Relaxed structures from a DFT study of MeSO3H adsorbed on TiN(111), with a full layer of O in the places of the next N, and H on one O in three

They can include metastable forms and reference structures, such as a clean host or a free molecule. Learned potentials proposed many of the starting structures, and made any amorphous part.

A slab (CH8N36O27STi48), relaxed in r2SCAN+rVV10 with the first 48 atoms held:
121
Lattice="10.3475 0 0 -5.1737 8.9612 0 0 0 31" pbc="T T F"
O 1.725 0 5
O 6.898 0 5
O -0.862 1.494 5
O 4.311 1.494 5
O 1.725 2.987 5
O 6.898 2.987 5
O -0.862 4.481 5
O 4.311 4.481 5
O -3.449 5.974 5
O 1.725 5.974 5
O -0.862 7.468 5
O 4.311 7.468 5
Ti 3.449 0 5.95
Ti 8.623 0 5.95
Ti 0.862 1.494 5.95
Ti 6.036 1.494 5.95
Ti -1.725 2.987 5.95
Ti 3.449 2.987 5.95
Ti 0.862 4.481 5.95
Ti 6.036 4.481 5.95
Ti -1.725 5.974 5.95
Ti 3.449 5.974 5.95
Ti -4.311 7.468 5.95
Ti 0.862 7.468 5.95
N 0 0 7.17
N 5.174 0 7.17
N 2.587 1.494 7.17
N 7.761 1.494 7.17
N 0 2.987 7.17
N 5.174 2.987 7.17
N -2.587 4.481 7.17
N 2.587 4.481 7.17
N 0 5.974 7.17
N 5.174 5.974 7.17
N -2.587 7.468 7.17
N 2.587 7.468 7.17
Ti 1.725 0 8.389
Ti 6.898 0 8.389
Ti -0.862 1.494 8.389
Ti 4.311 1.494 8.389
Ti 1.725 2.987 8.389
Ti 6.898 2.987 8.389
Ti -0.862 4.481 8.389
Ti 4.311 4.481 8.389
Ti -3.449 5.974 8.389
Ti 1.725 5.974 8.389
Ti -0.862 7.468 8.389
Ti 4.311 7.468 8.389
N 0.859 1.499 9.614
N 6.033 1.498 9.615
N -1.723 2.99 9.618
N 3.453 2.991 9.615
N 0.859 4.477 9.614
N 6.034 4.479 9.616
N -1.729 5.974 9.618
N 3.452 5.978 9.615
N -4.306 7.466 9.618
N 0.868 7.468 9.614
N -1.726 8.956 9.612
N 3.45 8.959 9.614
Ti 0.003 0 10.842
Ti 2.589 1.49 10.83
Ti 7.756 1.492 10.84
Ti -0.003 2.988 10.846
Ti 2.583 4.487 10.841
Ti -0.002 5.979 10.842
Ti 5.177 5.974 10.847
Ti 2.587 7.467 10.849
Ti 0.001 8.958 10.828
Ti 5.177 2.986 10.856
Ti 7.754 4.479 10.856
Ti -2.58 7.47 10.857
N -0.859 1.505 12.068
N 4.317 1.5 12.058
N 1.71 2.986 12.064
N 6.888 3 12.068
N -0.858 4.476 12.078
N 4.322 4.469 12.076
N -3.446 5.98 12.089
N 1.738 5.972 12.056
N -0.875 7.462 12.065
N 4.302 7.468 12.076
N -3.454 8.948 12.059
N 1.733 8.954 12.062
Ti 3.441 0.054 13.21
Ti 6.091 1.483 13.219
Ti 0.816 7.428 13.197
Ti 8.666 0.067 13.261
Ti 0.907 1.428 13.254
Ti 3.38 2.99 13.255
Ti 8.545 2.982 13.26
Ti 6.066 4.534 13.302
Ti 0.895 4.552 13.261
Ti -1.693 5.92 13.287
Ti 3.486 5.91 13.259
Ti 5.975 7.462 13.279
O 2.586 1.493 14.233
O -0.004 0.005 14.261
O 7.756 1.481 14.263
O -2.584 4.474 14.274
O 2.581 4.474 14.257
O 0.004 5.978 14.266
O 5.164 5.974 14.272
O 0.019 8.947 14.308
O 5.148 2.949 14.392
O 0.003 2.983 14.385
O -2.579 7.499 14.397
O 2.576 7.468 14.386
H 4.957 2.735 15.343
H 0.021 2.966 15.349
H 2.535 7.472 15.35
H -2.499 7.769 15.346
H 0.149 8.88 15.378
O 0.249 8.847 16.726
O 4.218 2.004 16.762
O -2.188 8.831 16.766
S 4.183 0.601 17.161
C 4.253 0.568 18.924
H 5.157 1.083 19.241
H -0.912 8.49 19.246
H 3.369 1.079 19.298

A slab (CH8N36O27STi48), relaxed in r2SCAN+rVV10 with the first 48 atoms held:
121
Lattice="10.3475 0 0 -5.1737 8.9612 0 0 0 31" pbc="T T F"
O 1.725 0 5
O 6.898 0 5
O -0.862 1.494 5
O 4.311 1.494 5
O 1.725 2.987 5
O 6.898 2.987 5
O -0.862 4.481 5
O 4.311 4.481 5
O -3.449 5.974 5
O 1.725 5.974 5
O -0.862 7.468 5
O 4.311 7.468 5
Ti 3.449 0 5.95
Ti 8.623 0 5.95
Ti 0.862 1.494 5.95
Ti 6.036 1.494 5.95
Ti -1.725 2.987 5.95
Ti 3.449 2.987 5.95
Ti 0.862 4.481 5.95
Ti 6.036 4.481 5.95
Ti -1.725 5.974 5.95
Ti 3.449 5.974 5.95
Ti -4.311 7.468 5.95
Ti 0.862 7.468 5.95
N 0 0 7.17
N 5.174 0 7.17
N 2.587 1.494 7.17
N 7.761 1.494 7.17
N 0 2.987 7.17
N 5.174 2.987 7.17
N -2.587 4.481 7.17
N 2.587 4.481 7.17
N 0 5.974 7.17
N 5.174 5.974 7.17
N -2.587 7.468 7.17
N 2.587 7.468 7.17
Ti 1.725 0 8.389
Ti 6.898 0 8.389
Ti -0.862 1.494 8.389
Ti 4.311 1.494 8.389
Ti 1.725 2.987 8.389
Ti 6.898 2.987 8.389
Ti -0.862 4.481 8.389
Ti 4.311 4.481 8.389
Ti -3.449 5.974 8.389
Ti 1.725 5.974 8.389
Ti -0.862 7.468 8.389
Ti 4.311 7.468 8.389
N 0.861 1.496 9.617
N 6.033 1.497 9.617
N -1.719 2.987 9.615
N 3.453 2.986 9.616
N 0.861 4.477 9.614
N 6.034 4.478 9.613
N -1.724 5.978 9.615
N 3.446 5.979 9.615
N -4.307 7.468 9.615
N 0.866 7.469 9.617
N -1.726 8.958 9.614
N 3.445 8.959 9.614
Ti 5.172 -0.001 10.842
Ti 2.587 1.492 10.841
Ti 7.758 1.496 10.843
Ti 2.589 4.481 10.841
Ti 7.76 4.477 10.835
Ti 0 5.972 10.841
Ti 5.17 5.974 10.832
Ti 5.171 8.956 10.839
Ti 0.003 2.987 10.853
Ti 5.176 2.993 10.857
Ti -2.586 7.469 10.856
Ti 2.589 7.468 10.857
N -0.857 1.502 12.069
N 4.315 1.498 12.076
N 1.712 2.988 12.071
N 6.889 2.98 12.064
N -0.856 4.47 12.071
N 4.314 4.47 12.065
N -3.444 5.982 12.059
N 1.726 5.983 12.068
N -0.876 7.47 12.073
N 4.299 7.468 12.069
N -3.439 8.953 12.067
N 1.73 8.951 12.074
Ti 6.082 4.529 13.219
Ti 3.48 5.911 13.236
Ti 5.975 7.482 13.239
Ti 3.483 0.057 13.284
Ti 8.663 0.071 13.262
Ti 0.901 1.423 13.251
Ti 6.073 1.428 13.261
Ti 3.372 2.985 13.256
Ti 8.543 2.994 13.252
Ti 0.909 4.55 13.262
Ti -1.686 5.919 13.256
Ti 0.783 7.468 13.256
O 2.582 1.493 14.266
O 7.761 1.494 14.271
O 2.592 4.479 14.269
O 7.753 4.485 14.271
O -0.002 5.966 14.269
O 5.182 5.968 14.302
O 0 8.958 14.27
O 5.17 8.957 14.263
O 0.001 2.982 14.387
O 5.173 2.998 14.388
O -2.596 7.455 14.363
O 2.587 7.463 14.387
H 0.031 2.949 15.349
H -2.758 7.353 15.338
H 5.168 3.059 15.351
H 2.586 7.453 15.351
H 5.335 5.591 15.712
H -2.251 4.478 16.518
O 5.402 5.185 16.666
O -3.351 7.039 16.835
C -2.555 4.658 17.549
S 6.507 5.865 17.535
H 7.405 3.755 18.015
H -1.739 5.071 18.139
O 6.008 6.037 18.858

A slab (CH8N36O27STi48), relaxed in r2SCAN+rVV10 with the first 48 atoms held:
121
Lattice="10.3475 0 0 -5.1737 8.9612 0 0 0 31" pbc="T T F"
O 1.725 0 5
O 6.898 0 5
O -0.862 1.494 5
O 4.311 1.494 5
O 1.725 2.987 5
O 6.898 2.987 5
O -0.862 4.481 5
O 4.311 4.481 5
O -3.449 5.974 5
O 1.725 5.974 5
O -0.862 7.468 5
O 4.311 7.468 5
Ti 3.449 0 5.95
Ti 8.623 0 5.95
Ti 0.862 1.494 5.95
Ti 6.036 1.494 5.95
Ti -1.725 2.987 5.95
Ti 3.449 2.987 5.95
Ti 0.862 4.481 5.95
Ti 6.036 4.481 5.95
Ti -1.725 5.974 5.95
Ti 3.449 5.974 5.95
Ti -4.311 7.468 5.95
Ti 0.862 7.468 5.95
N 0 0 7.17
N 5.174 0 7.17
N 2.587 1.494 7.17
N 7.761 1.494 7.17
N 0 2.987 7.17
N 5.174 2.987 7.17
N -2.587 4.481 7.17
N 2.587 4.481 7.17
N 0 5.974 7.17
N 5.174 5.974 7.17
N -2.587 7.468 7.17
N 2.587 7.468 7.17
Ti 1.725 0 8.389
Ti 6.898 0 8.389
Ti -0.862 1.494 8.389
Ti 4.311 1.494 8.389
Ti 1.725 2.987 8.389
Ti 6.898 2.987 8.389
Ti -0.862 4.481 8.389
Ti 4.311 4.481 8.389
Ti -3.449 5.974 8.389
Ti 1.725 5.974 8.389
Ti -0.862 7.468 8.389
Ti 4.311 7.468 8.389
N 0.861 1.497 9.616
N 6.034 1.497 9.616
N -1.721 2.987 9.616
N 3.452 2.986 9.616
N 0.861 4.477 9.615
N 6.034 4.478 9.612
N -1.724 5.979 9.615
N 3.447 5.979 9.616
N -4.307 7.469 9.614
N 0.867 7.469 9.617
N -1.725 8.959 9.614
N 3.445 8.959 9.614
Ti 5.174 -0.001 10.841
Ti 2.585 1.492 10.84
Ti 7.759 1.494 10.842
Ti -2.587 4.482 10.835
Ti 2.588 4.482 10.84
Ti -0.001 5.973 10.841
Ti 5.173 5.976 10.833
Ti 5.172 8.957 10.839
Ti 0 2.988 10.853
Ti 5.175 2.991 10.857
Ti -2.585 7.47 10.854
Ti 2.59 7.467 10.858
N -0.857 1.501 12.069
N 4.317 1.501 12.074
N 1.715 2.988 12.072
N 6.89 2.978 12.063
N -0.855 4.47 12.07
N 4.312 4.471 12.063
N -3.442 5.982 12.06
N 1.727 5.983 12.069
N -0.876 7.468 12.073
N 4.296 7.468 12.068
N -3.439 8.954 12.065
N 1.729 8.954 12.076
Ti 6.073 4.52 13.22
Ti 3.482 5.906 13.244
Ti 5.969 7.48 13.225
Ti 3.488 0.066 13.269
Ti 8.663 0.071 13.262
Ti 0.9 1.423 13.251
Ti 6.069 1.435 13.276
Ti 3.381 2.985 13.267
Ti 8.542 2.991 13.25
Ti 0.908 4.549 13.261
Ti -1.686 5.908 13.253
Ti 0.784 7.468 13.254
O 2.58 1.49 14.265
O 7.762 1.494 14.272
O 2.588 4.479 14.267
O 7.751 4.482 14.27
O -0.004 5.968 14.269
O 5.183 5.967 14.302
O -0.002 8.955 14.269
O 5.172 8.954 14.265
O 0.001 2.983 14.386
O 5.174 2.995 14.36
O -2.6 7.459 14.388
O 2.587 7.463 14.388
H 0.035 2.957 15.349
H 5.195 3.184 15.335
H -2.662 7.434 15.352
H 2.584 7.455 15.352
H 5.623 6.019 15.703
H -2.348 4.198 16.511
O 6.032 6.17 16.645
O 5.233 3.862 16.837
C 7.693 4.379 17.541
S 6.002 4.881 17.526
H -2.068 5.173 17.999
H 7.748 3.472 18.14
O 5.607 5.237 18.847

A slab (CH8N36O27STi48), relaxed in r2SCAN+rVV10 with the first 48 atoms held:
121
Lattice="10.3475 0 0 -5.1737 8.9612 0 0 0 31" pbc="T T F"
O 1.725 0 5
O 6.898 0 5
O -0.862 1.494 5
O 4.311 1.494 5
O 1.725 2.987 5
O 6.898 2.987 5
O -0.862 4.481 5
O 4.311 4.481 5
O -3.449 5.974 5
O 1.725 5.974 5
O -0.862 7.468 5
O 4.311 7.468 5
Ti 3.449 0 5.95
Ti 8.623 0 5.95
Ti 0.862 1.494 5.95
Ti 6.036 1.494 5.95
Ti -1.725 2.987 5.95
Ti 3.449 2.987 5.95
Ti 0.862 4.481 5.95
Ti 6.036 4.481 5.95
Ti -1.725 5.974 5.95
Ti 3.449 5.974 5.95
Ti -4.311 7.468 5.95
Ti 0.862 7.468 5.95
N 0 0 7.17
N 5.174 0 7.17
N 2.587 1.494 7.17
N 7.761 1.494 7.17
N 0 2.987 7.17
N 5.174 2.987 7.17
N -2.587 4.481 7.17
N 2.587 4.481 7.17
N 0 5.974 7.17
N 5.174 5.974 7.17
N -2.587 7.468 7.17
N 2.587 7.468 7.17
Ti 1.725 0 8.389
Ti 6.898 0 8.389
Ti -0.862 1.494 8.389
Ti 4.311 1.494 8.389
Ti 1.725 2.987 8.389
Ti 6.898 2.987 8.389
Ti -0.862 4.481 8.389
Ti 4.311 4.481 8.389
Ti -3.449 5.974 8.389
Ti 1.725 5.974 8.389
Ti -0.862 7.468 8.389
Ti 4.311 7.468 8.389
N 0.862 1.499 9.616
N 6.036 1.495 9.619
N -1.722 2.989 9.618
N 3.455 2.986 9.617
N 0.857 4.479 9.615
N 6.033 4.475 9.612
N -1.725 5.979 9.616
N 3.443 5.976 9.613
N -4.307 7.471 9.613
N 0.865 7.468 9.618
N -1.721 8.959 9.615
N 3.447 8.958 9.613
Ti -0.001 0.008 10.829
Ti 2.586 1.49 10.843
Ti 7.77 1.487 10.848
Ti 5.176 2.985 10.849
Ti 2.582 4.476 10.836
Ti 7.756 4.485 10.841
Ti -0.003 5.974 10.842
Ti 5.174 5.977 10.826
Ti 5.176 0 10.855
Ti 0.001 2.984 10.856
Ti -2.59 7.473 10.851
Ti 2.589 7.471 10.856
N -0.858 1.498 12.074
N 4.314 1.501 12.078
N 1.715 2.994 12.063
N 6.883 2.986 12.072
N -0.858 4.472 12.074
N 4.319 4.469 12.063
N -3.433 5.97 12.051
N 1.726 5.987 12.069
N -0.871 7.468 12.085
N 4.297 7.47 12.053
N -3.439 8.958 12.063
N 1.72 8.95 12.072
Ti 8.602 0.05 13.242
Ti 0.912 1.468 13.22
Ti 5.993 7.427 13.173
Ti 3.486 0.062 13.284
Ti 6.075 1.433 13.27
Ti 3.374 2.979 13.259
Ti 8.546 2.99 13.253
Ti 0.903 4.551 13.261
Ti 6.069 4.556 13.264
Ti -1.686 5.92 13.275
Ti 3.479 5.915 13.252
Ti 0.81 7.468 13.292
O 5.164 5.984 14.229
O 5.169 0 14.271
O 2.578 1.488 14.271
O 7.765 1.495 14.267
O 2.587 4.479 14.255
O 7.752 4.477 14.259
O -0.003 5.964 14.268
O 5.178 8.952 14.345
O 0.001 2.988 14.387
O 5.171 3.004 14.393
O -2.621 7.463 14.383
O 2.613 7.456 14.364
H 2.895 7.412 15.345
H -2.872 7.475 15.327
H -4.965 8.647 15.327
H 0.01 2.993 15.351
H 5.169 3.086 15.356
O -4.448 7.967 16.489
O 3.544 7.381 16.723
O 5.289 5.702 17.204
S 4.907 7.088 17.195
C 4.935 7.667 18.867
H 4.66 8.719 18.88
H 5.941 7.524 19.256
H 4.219 7.076 19.434

A slab (CH8N36O27STi48), relaxed in r2SCAN+rVV10 with the first 48 atoms held:
121
Lattice="10.3475 0 0 -5.1737 8.9612 0 0 0 31" pbc="T T F"
O 1.725 0 5
O 6.898 0 5
O -0.862 1.494 5
O 4.311 1.494 5
O 1.725 2.987 5
O 6.898 2.987 5
O -0.862 4.481 5
O 4.311 4.481 5
O -3.449 5.974 5
O 1.725 5.974 5
O -0.862 7.468 5
O 4.311 7.468 5
Ti 3.449 0 5.95
Ti 8.623 0 5.95
Ti 0.862 1.494 5.95
Ti 6.036 1.494 5.95
Ti -1.725 2.987 5.95
Ti 3.449 2.987 5.95
Ti 0.862 4.481 5.95
Ti 6.036 4.481 5.95
Ti -1.725 5.974 5.95
Ti 3.449 5.974 5.95
Ti -4.311 7.468 5.95
Ti 0.862 7.468 5.95
N 0 0 7.17
N 5.174 0 7.17
N 2.587 1.494 7.17
N 7.761 1.494 7.17
N 0 2.987 7.17
N 5.174 2.987 7.17
N -2.587 4.481 7.17
N 2.587 4.481 7.17
N 0 5.974 7.17
N 5.174 5.974 7.17
N -2.587 7.468 7.17
N 2.587 7.468 7.17
Ti 1.725 0 8.389
Ti 6.898 0 8.389
Ti -0.862 1.494 8.389
Ti 4.311 1.494 8.389
Ti 1.725 2.987 8.389
Ti 6.898 2.987 8.389
Ti -0.862 4.481 8.389
Ti 4.311 4.481 8.389
Ti -3.449 5.974 8.389
Ti 1.725 5.974 8.389
Ti -0.862 7.468 8.389
Ti 4.311 7.468 8.389
N 8.619 0.002 9.615
N 0.859 1.498 9.617
N 6.035 1.496 9.618
N -1.724 2.988 9.619
N 3.453 2.983 9.613
N 0.858 4.475 9.612
N 6.034 4.477 9.613
N -1.725 5.978 9.618
N 3.45 5.98 9.613
N -4.306 7.47 9.616
N 0.867 7.47 9.616
N -1.724 8.956 9.615
Ti 2.585 1.486 10.836
Ti -0.004 2.988 10.849
Ti 2.589 4.482 10.826
Ti 7.75 4.485 10.849
Ti 0.005 5.973 10.841
Ti 5.181 5.977 10.829
Ti 0.001 8.959 10.842
Ti 5.171 8.959 10.843
Ti 7.759 1.496 10.856
Ti 5.175 2.991 10.856
Ti -2.59 7.467 10.857
Ti 2.593 7.468 10.851
N -0.857 1.499 12.079
N 4.321 1.501 12.069
N 1.711 2.987 12.063
N 6.891 2.978 12.072
N -0.856 4.466 12.072
N 4.321 4.469 12.053
N -3.448 5.98 12.074
N 1.712 5.986 12.05
N -0.872 7.467 12.074
N 4.303 7.475 12.064
N -3.439 8.956 12.063
N 1.729 8.954 12.085
Ti 6.089 4.488 13.243
Ti 3.435 5.917 13.172
Ti 5.988 7.498 13.221
Ti 3.49 0.071 13.261
Ti 8.658 0.063 13.284
Ti 0.893 1.424 13.259
Ti 6.062 1.449 13.292
Ti 3.383 2.983 13.251
Ti 8.551 2.99 13.27
Ti 0.91 4.547 13.263
Ti -1.684 5.909 13.253
Ti 0.796 7.474 13.275
O 2.6 4.477 14.226
O 2.585 1.493 14.254
O 7.763 1.489 14.272
O -2.588 4.485 14.267
O 0.001 5.965 14.259
O 5.162 5.972 14.347
O -0.008 8.954 14.268
O 5.173 8.951 14.271
O 0.017 2.993 14.393
O 5.149 3.004 14.365
O 2.599 7.436 14.383
O -2.586 7.469 14.387
H 4.963 3.224 15.344
H 4.793 5.994 15.325
H 2.735 7.218 15.326
H 0.093 3.036 15.356
H -2.586 7.479 15.351
O 3.928 6.098 16.487
O 4.589 3.763 16.72
O 2.257 4.437 17.169
S 3.649 4.797 17.183
C 4.109 5.101 18.864
H 5.157 5.387 18.896
H 3.477 5.899 19.246
H 3.943 4.183 19.423

A slab (CH8N36O27STi48), relaxed in r2SCAN+rVV10 with the first 48 atoms held:
121
Lattice="10.3475 0 0 -5.1737 8.9612 0 0 0 31" pbc="T T F"
O 1.725 0 5
O 6.898 0 5
O -0.862 1.494 5
O 4.311 1.494 5
O 1.725 2.987 5
O 6.898 2.987 5
O -0.862 4.481 5
O 4.311 4.481 5
O -3.449 5.974 5
O 1.725 5.974 5
O -0.862 7.468 5
O 4.311 7.468 5
Ti 3.449 0 5.95
Ti 8.623 0 5.95
Ti 0.862 1.494 5.95
Ti 6.036 1.494 5.95
Ti -1.725 2.987 5.95
Ti 3.449 2.987 5.95
Ti 0.862 4.481 5.95
Ti 6.036 4.481 5.95
Ti -1.725 5.974 5.95
Ti 3.449 5.974 5.95
Ti -4.311 7.468 5.95
Ti 0.862 7.468 5.95
N 0 0 7.17
N 5.174 0 7.17
N 2.587 1.494 7.17
N 7.761 1.494 7.17
N 0 2.987 7.17
N 5.174 2.987 7.17
N -2.587 4.481 7.17
N 2.587 4.481 7.17
N 0 5.974 7.17
N 5.174 5.974 7.17
N -2.587 7.468 7.17
N 2.587 7.468 7.17
Ti 1.725 0 8.389
Ti 6.898 0 8.389
Ti -0.862 1.494 8.389
Ti 4.311 1.494 8.389
Ti 1.725 2.987 8.389
Ti 6.898 2.987 8.389
Ti -0.862 4.481 8.389
Ti 4.311 4.481 8.389
Ti -3.449 5.974 8.389
Ti 1.725 5.974 8.389
Ti -0.862 7.468 8.389
Ti 4.311 7.468 8.389
N 0.861 1.498 9.615
N 6.033 1.498 9.617
N -1.72 2.989 9.617
N 3.453 2.987 9.616
N 0.861 4.477 9.615
N 6.035 4.477 9.613
N -1.723 5.977 9.617
N 3.447 5.979 9.615
N -4.307 7.467 9.614
N 0.865 7.468 9.617
N -1.726 8.957 9.613
N 3.444 8.959 9.612
Ti 5.171 0 10.84
Ti 2.587 1.492 10.838
Ti 7.759 1.493 10.84
Ti 2.591 4.483 10.843
Ti 7.757 4.481 10.844
Ti 0.002 5.971 10.847
Ti 5.173 5.97 10.831
Ti 5.17 8.959 10.83
Ti 0.002 2.989 10.853
Ti 5.175 2.995 10.86
Ti -2.588 7.467 10.856
Ti 2.587 7.469 10.854
N -0.857 1.502 12.068
N 4.315 1.5 12.071
N 1.71 2.989 12.071
N 6.887 2.986 12.07
N -0.857 4.472 12.078
N 4.32 4.468 12.069
N -3.442 5.977 12.064
N 1.72 5.983 12.067
N -0.873 7.468 12.078
N 4.298 7.47 12.058
N 1.732 8.948 12.072
N -3.437 8.96 12.056
Ti 6.075 1.428 13.25
Ti 6.078 4.538 13.248
Ti 3.462 5.912 13.215
Ti 5.988 7.486 13.204
Ti 3.488 0.059 13.277
Ti 8.664 0.07 13.264
Ti 0.899 1.419 13.253
Ti 3.369 2.985 13.252
Ti 8.543 2.995 13.257
Ti 0.905 4.548 13.27
Ti -1.689 5.918 13.275
Ti 0.791 7.469 13.269
O 5.172 0.002 14.267
O 2.582 1.49 14.264
O 7.761 1.489 14.262
O 2.592 4.479 14.267
O 7.754 4.479 14.272
O 0 5.968 14.271
O 5.171 5.989 14.326
O 5.173 8.944 14.253
O -0.002 2.973 14.388
O 5.172 2.984 14.387
O -2.601 7.471 14.359
O 2.603 7.464 14.383
H 5.17 2.963 15.35
H 2.731 7.439 15.343
H -2.821 7.495 15.326
H -0.008 2.914 15.351
H 4.892 6.363 15.545
O 4.488 6.748 16.513
O -3.547 7.498 16.811
S 5.444 7.662 17.305
O 10.09 0.028 17.405
H 5.768 5.907 18.841
C 5.397 6.926 18.91
H 4.369 6.946 19.264
H -4.313 7.526 19.555

A slab (CH8N36O27STi48), relaxed in rev-vdW-DF2 with the first 48 atoms held:
121
Lattice="10.362 0 0 -5.181 8.9737 0 0 0 31.0434" pbc="T T F"
O 1.727 0 5.007
O 6.908 0 5.007
O -0.863 1.496 5.007
O 4.317 1.496 5.007
O 1.727 2.991 5.007
O 6.908 2.991 5.007
O -0.863 4.487 5.007
O 4.317 4.487 5.007
O -3.454 5.982 5.007
O 1.727 5.982 5.007
O -0.863 7.479 5.007
O 4.317 7.479 5.007
Ti 3.454 0 5.958
Ti 8.635 0 5.958
Ti 0.863 1.496 5.958
Ti 6.045 1.496 5.958
Ti -1.727 2.991 5.958
Ti 3.454 2.991 5.958
Ti 0.863 4.487 5.958
Ti 6.045 4.487 5.958
Ti -1.727 5.982 5.958
Ti 3.454 5.982 5.958
Ti -4.317 7.479 5.958
Ti 0.863 7.479 5.958
N 0 0 7.18
N 5.181 0 7.18
N 2.591 1.496 7.18
N 7.772 1.496 7.18
N 0 2.991 7.18
N 5.181 2.991 7.18
N -2.591 4.487 7.18
N 2.591 4.487 7.18
N 0 5.982 7.18
N 5.181 5.982 7.18
N -2.591 7.479 7.18
N 2.591 7.479 7.18
Ti 1.727 0 8.401
Ti 6.908 0 8.401
Ti -0.863 1.496 8.401
Ti 4.317 1.496 8.401
Ti 1.727 2.991 8.401
Ti 6.908 2.991 8.401
Ti -0.863 4.487 8.401
Ti 4.317 4.487 8.401
Ti -3.454 5.982 8.401
Ti 1.727 5.982 8.401
Ti -0.863 7.479 8.401
Ti 4.317 7.479 8.401
N 0.862 1.499 9.63
N 6.042 1.499 9.63
N -1.722 2.992 9.629
N 3.458 2.991 9.629
N 0.862 4.483 9.628
N 6.043 4.484 9.626
N -1.727 5.986 9.629
N 3.452 5.988 9.629
N -4.313 7.479 9.628
N 0.867 7.479 9.63
N -1.728 8.971 9.627
N 3.45 8.972 9.628
Ti 5.178 5.983 10.848
Ti 5.18 0 10.856
Ti 2.591 1.495 10.855
Ti 7.769 1.498 10.857
Ti 0.003 2.992 10.868
Ti 5.183 2.997 10.871
Ti 2.593 4.488 10.855
Ti 7.771 4.485 10.85
Ti 0 5.981 10.855
Ti -2.589 7.479 10.87
Ti 2.592 7.479 10.872
Ti 5.179 8.97 10.853
N -0.858 1.504 12.083
N 4.321 1.501 12.089
N 1.715 2.993 12.085
N 6.899 2.985 12.079
N -0.857 4.477 12.086
N 4.321 4.476 12.08
N -3.448 5.99 12.073
N 1.73 5.992 12.083
N -0.876 7.481 12.086
N 4.305 7.479 12.083
N -3.444 8.967 12.08
N 1.733 8.964 12.088
Ti 6.089 4.537 13.239
Ti 3.487 0.057 13.299
Ti 8.676 0.071 13.278
Ti 0.902 1.426 13.268
Ti 6.082 1.431 13.277
Ti 3.377 2.99 13.271
Ti 8.556 2.998 13.269
Ti 0.909 4.557 13.279
Ti -1.69 5.929 13.273
Ti 3.486 5.92 13.254
Ti 0.785 7.479 13.273
Ti 5.985 7.492 13.254
O 2.586 1.496 14.292
O 7.772 1.496 14.296
O 2.595 4.486 14.295
O 7.765 4.491 14.298
O -0.002 5.976 14.295
O 5.191 5.979 14.329
O 0.001 8.972 14.296
O 5.179 8.97 14.288
O 0.001 2.987 14.411
O 5.18 3.001 14.413
O -2.6 7.468 14.386
O 2.592 7.474 14.412
H 0.031 2.955 15.384
H 5.167 3.046 15.388
H -2.757 7.388 15.378
H 2.589 7.465 15.387
H 5.336 5.673 15.778
H -2.295 4.518 16.547
O 5.379 5.316 16.761
O -3.31 7.142 16.892
C -2.563 4.718 17.593
S 6.538 5.972 17.609
H 7.396 3.825 18.084
H -1.712 5.117 18.158
O 6.068 6.158 18.953

A slab (CH8N36O27STi48), relaxed in vdW-DF2 with the first 48 atoms held:
121
Lattice="10.6041 0 0 -5.3021 9.1834 0 0 0 31.7688" pbc="T T F"
O 1.768 0 5.124
O 7.069 0 5.124
O -0.883 1.531 5.124
O 4.418 1.531 5.124
O 1.768 3.061 5.124
O 7.069 3.061 5.124
O -0.883 4.592 5.124
O 4.418 4.592 5.124
O -3.535 6.122 5.124
O 1.768 6.122 5.124
O -0.883 7.653 5.124
O 4.418 7.653 5.124
Ti 3.534 0 6.098
Ti 8.837 0 6.098
Ti 0.883 1.531 6.098
Ti 6.186 1.531 6.098
Ti -1.768 3.061 6.098
Ti 3.534 3.061 6.098
Ti 0.883 4.592 6.098
Ti 6.186 4.592 6.098
Ti -1.768 6.122 6.098
Ti 3.534 6.122 6.098
Ti -4.418 7.653 6.098
Ti 0.883 7.653 6.098
N 0 0 7.348
N 5.302 0 7.348
N 2.651 1.531 7.348
N 7.953 1.531 7.348
N 0 3.061 7.348
N 5.302 3.061 7.348
N -2.651 4.592 7.348
N 2.651 4.592 7.348
N 0 6.122 7.348
N 5.302 6.122 7.348
N -2.651 7.653 7.348
N 2.651 7.653 7.348
Ti 1.768 0 8.597
Ti 7.069 0 8.597
Ti -0.883 1.531 8.597
Ti 4.418 1.531 8.597
Ti 1.768 3.061 8.597
Ti 7.069 3.061 8.597
Ti -0.883 4.592 8.597
Ti 4.418 4.592 8.597
Ti -3.535 6.122 8.597
Ti 1.768 6.122 8.597
Ti -0.883 7.653 8.597
Ti 4.418 7.653 8.597
N 6.184 4.588 9.849
N 0.882 1.534 9.853
N 6.183 1.535 9.853
N -1.762 3.062 9.852
N 3.539 3.061 9.853
N 0.882 4.587 9.851
N -1.767 6.127 9.851
N 3.532 6.128 9.852
N -4.413 7.654 9.851
N 0.888 7.654 9.853
N -1.769 9.179 9.851
N 3.53 9.181 9.851
Ti 5.301 0 11.102
Ti 2.651 1.53 11.1
Ti 7.95 1.534 11.102
Ti 0.003 3.063 11.127
Ti 5.305 3.067 11.13
Ti -2.651 4.59 11.094
Ti 2.654 4.592 11.1
Ti -0.001 6.12 11.1
Ti 5.299 6.123 11.092
Ti -2.649 7.655 11.131
Ti 2.653 7.655 11.131
Ti 5.299 9.179 11.098
N -0.879 1.538 12.365
N 4.422 1.536 12.37
N 1.757 3.063 12.367
N 7.061 3.057 12.362
N -0.877 4.583 12.367
N 4.421 4.583 12.361
N -3.53 6.129 12.355
N 1.77 6.13 12.365
N -0.895 7.655 12.368
N 4.407 7.654 12.365
N -3.526 9.177 12.363
N 1.773 9.175 12.37
Ti 3.576 0.071 13.61
Ti 8.883 0.084 13.592
Ti 0.929 1.45 13.58
Ti 6.229 1.455 13.589
Ti 3.445 3.06 13.584
Ti 8.745 3.069 13.58
Ti 0.937 4.674 13.592
Ti 6.235 4.656 13.551
Ti 3.579 6.049 13.568
Ti -1.722 6.056 13.583
Ti 0.793 7.654 13.584
Ti 6.109 7.664 13.57
O 2.647 1.531 14.602
O 7.954 1.533 14.607
O 2.656 4.591 14.603
O 7.948 4.596 14.608
O -0.002 6.116 14.606
O 5.31 6.117 14.63
O 0 9.182 14.606
O 5.299 9.18 14.599
O 0.002 3.058 14.725
O 5.301 3.07 14.727
O -2.658 7.646 14.704
O 2.652 7.65 14.726
H 0.027 3.03 15.695
H 5.289 3.11 15.698
H -2.77 7.579 15.683
H 2.649 7.641 15.697
H 5.472 5.744 16.25
H -2.356 4.568 16.921
O 5.519 5.346 17.177
O -3.389 7.201 17.333
C -2.609 4.728 17.968
S 6.723 6.011 18.044
H 7.59 3.829 18.427
H -1.758 5.102 18.535
O 6.256 6.143 19.406
